Relaxed point defects in Mg5Zn2O7 (C2/m)

Each is one defect in a periodic cell, named by the atoms that it adds and removes. Nearby atoms may have rearranged, and its site needn't be the most stable one. Unless it was free, the lattice is the bulk crystal's, which may come from another functional.

Ga in place of one Mg atom (GaMg29O42Zn12, charge +1), loosely relaxed in r2SCAN:
84
Lattice="-9.4518 0 -0.0077 -3.7861 6.3296 -6.6148 -3.7861 -6.3296 -6.6148" pbc="T T T"
O -15.245 -0.002 -12.352
Mg -10.417 0 -12.301
O -8.484 0 -11.401
Zn -13.214 -0.001 -11.315
Mg -11.357 -2.111 -10.41
O -6.584 -2.108 -10.417
O -11.287 -0.002 -10.415
Mg -6.628 -0.001 -10.39
Mg -11.356 2.109 -10.409
O -6.585 2.106 -10.417
Mg -14.178 -2.11 -9.452
O -14.227 0 -9.458
Mg -14.179 2.109 -9.452
O -9.502 -2.107 -9.444
Mg -9.456 -0.001 -9.432
O -9.501 2.105 -9.443
Zn -12.272 -4.197 -8.545
O -7.564 -4.24 -8.517
O -12.294 -2.112 -8.516
Zn -7.559 -2.113 -8.522
Zn -12.28 -0.002 -8.52
O -7.572 -0.002 -8.528
O -12.295 2.11 -8.516
Zn -7.558 2.11 -8.521
Zn -12.273 4.196 -8.546
O -7.563 4.237 -8.515
Mg -5.689 -4.213 -7.559
Mg -10.399 -2.112 -7.554
Mg -5.678 -0.003 -7.555
Mg -10.4 2.11 -7.554
Mg -5.687 4.207 -7.559
O -10.373 -4.227 -7.545
O -5.635 -2.12 -7.543
O -10.369 -0.001 -7.541
O -5.635 2.114 -7.542
O -10.373 4.225 -7.547
O -13.237 -4.297 -6.625
Mg -8.511 -4.22 -6.622
Mg -13.237 -2.095 -6.625
O -8.511 -2.115 -6.621
O -13.237 0.001 -6.626
Mg -8.511 -0.002 -6.621
Mg -13.237 2.098 -6.624
O -8.511 2.112 -6.621
Mg -8.512 4.217 -6.621
O -13.236 4.299 -6.625
Mg -11.334 -4.211 -5.683
O -6.65 -4.225 -5.695
O -11.387 -2.119 -5.701
Mg -6.622 -2.111 -5.689
Mg -11.346 -0.002 -5.685
O -6.655 0 -5.699
O -11.387 2.114 -5.701
Mg -6.622 2.11 -5.689
Mg -11.334 4.207 -5.684
O -6.651 4.225 -5.697
O -9.458 -4.24 -4.726
Zn -4.751 -4.197 -4.696
Zn -9.463 -2.113 -4.721
O -4.728 -2.112 -4.727
O -9.451 -0.001 -4.714
Zn -4.742 -0.002 -4.723
Zn -9.464 2.111 -4.721
O -4.728 2.11 -4.725
O -9.459 4.238 -4.727
Zn -4.75 4.195 -4.697
O -7.52 -2.108 -3.799
Mg -2.844 -2.111 -3.79
Mg -7.568 -0.001 -3.807
O -2.796 -0.001 -3.784
O -7.522 2.105 -3.799
Mg -2.843 2.109 -3.791
Mg -10.396 -0.001 -2.851
O -10.438 -2.108 -2.827
Mg -5.665 -2.111 -2.833
O -5.735 -0.001 -2.828
O -10.437 2.107 -2.826
Mg -5.667 2.109 -2.831
Zn -3.807 -0.001 -1.925
O -8.541 -0.001 -1.838
Mg -6.605 -0.001 -0.942
O -1.783 -0.003 -0.892
O -4.726 -0.002 -0.006
Ga -0.004 0.001 -0.002

Ga in place of one Mg atom (GaMg29O42Zn12, charge -1), relaxed in r2SCAN:
84
Lattice="-9.4518 0 -0.0077 -3.7861 6.3296 -6.6148 -3.7861 -6.3296 -6.6148" pbc="T T T"
O -12.292 -0.001 -13.23
Mg -10.393 -0.002 -12.298
O -15.002 -0.003 -12.226
Zn -13.203 -0.001 -11.312
O -8.594 0 -11.154
Mg -11.346 -2.118 -10.405
O -6.566 -2.111 -10.412
O -11.316 -0.002 -10.41
Mg -6.63 -0.001 -10.398
Mg -11.346 2.116 -10.406
O -6.565 2.107 -10.412
Mg -14.167 -2.109 -9.45
O -9.515 -2.121 -9.421
O -14.23 -0.002 -9.413
Mg -9.477 -0.002 -9.386
Mg -14.167 2.106 -9.448
O -9.514 2.117 -9.422
Zn -12.287 -4.238 -8.511
O -7.573 -4.184 -8.521
O -12.28 -2.095 -8.53
Zn -7.563 -2.105 -8.525
Zn -12.289 -0.001 -8.531
O -7.564 -0.002 -8.491
O -12.28 2.091 -8.53
Zn -7.563 2.102 -8.526
Zn -12.286 4.234 -8.513
O -7.572 4.181 -8.521
Mg -5.669 -4.213 -7.551
Mg -5.683 0.001 -7.553
Mg -5.668 4.213 -7.551
O -10.361 -4.221 -7.536
Mg -10.402 -2.117 -7.544
O -5.645 -2.09 -7.545
O -10.366 -0.001 -7.531
Mg -10.401 2.115 -7.545
O -5.646 2.091 -7.544
O -10.36 4.22 -7.536
Mg -8.504 -4.224 -6.616
O -13.231 -4.025 -6.621
O -8.504 -2.107 -6.618
Mg -13.229 -2.048 -6.62
O -13.23 -0.001 -6.622
Mg -8.506 -0.001 -6.617
Mg -13.23 2.046 -6.622
O -8.503 2.106 -6.617
O -13.226 4.023 -6.624
Mg -8.503 4.222 -6.617
Ga -13.229 6.328 -6.621
Mg -11.341 -4.212 -5.682
O -6.647 -4.224 -5.697
O -11.361 -2.092 -5.689
Mg -6.606 -2.119 -5.69
Mg -11.325 -0.002 -5.682
O -6.644 -0.002 -5.705
O -11.362 2.089 -5.69
Mg -6.606 2.114 -5.689
Mg -11.34 4.209 -5.683
O -6.646 4.219 -5.697
O -9.436 -4.185 -4.713
Zn -4.719 -4.236 -4.726
Zn -9.444 -2.105 -4.71
O -4.729 -2.093 -4.705
O -9.444 0 -4.741
Zn -4.72 -0.001 -4.705
Zn -9.444 2.103 -4.712
O -4.728 2.093 -4.705
O -9.435 4.182 -4.714
Zn -4.718 4.235 -4.726
O -7.492 -2.119 -3.814
Mg -2.842 -2.109 -3.786
Mg -7.53 0 -3.848
O -2.778 0 -3.823
O -7.493 2.118 -3.813
Mg -2.841 2.107 -3.785
O -10.442 -2.11 -2.823
Mg -5.661 -2.118 -2.828
Mg -10.379 -0.002 -2.835
O -5.691 -0.001 -2.823
O -10.44 2.108 -2.822
Mg -5.662 2.115 -2.829
O -8.413 -0.003 -2.079
Zn -3.807 -0.001 -1.923
O -2.012 0.002 -1.012
Mg -6.613 -0.001 -0.937
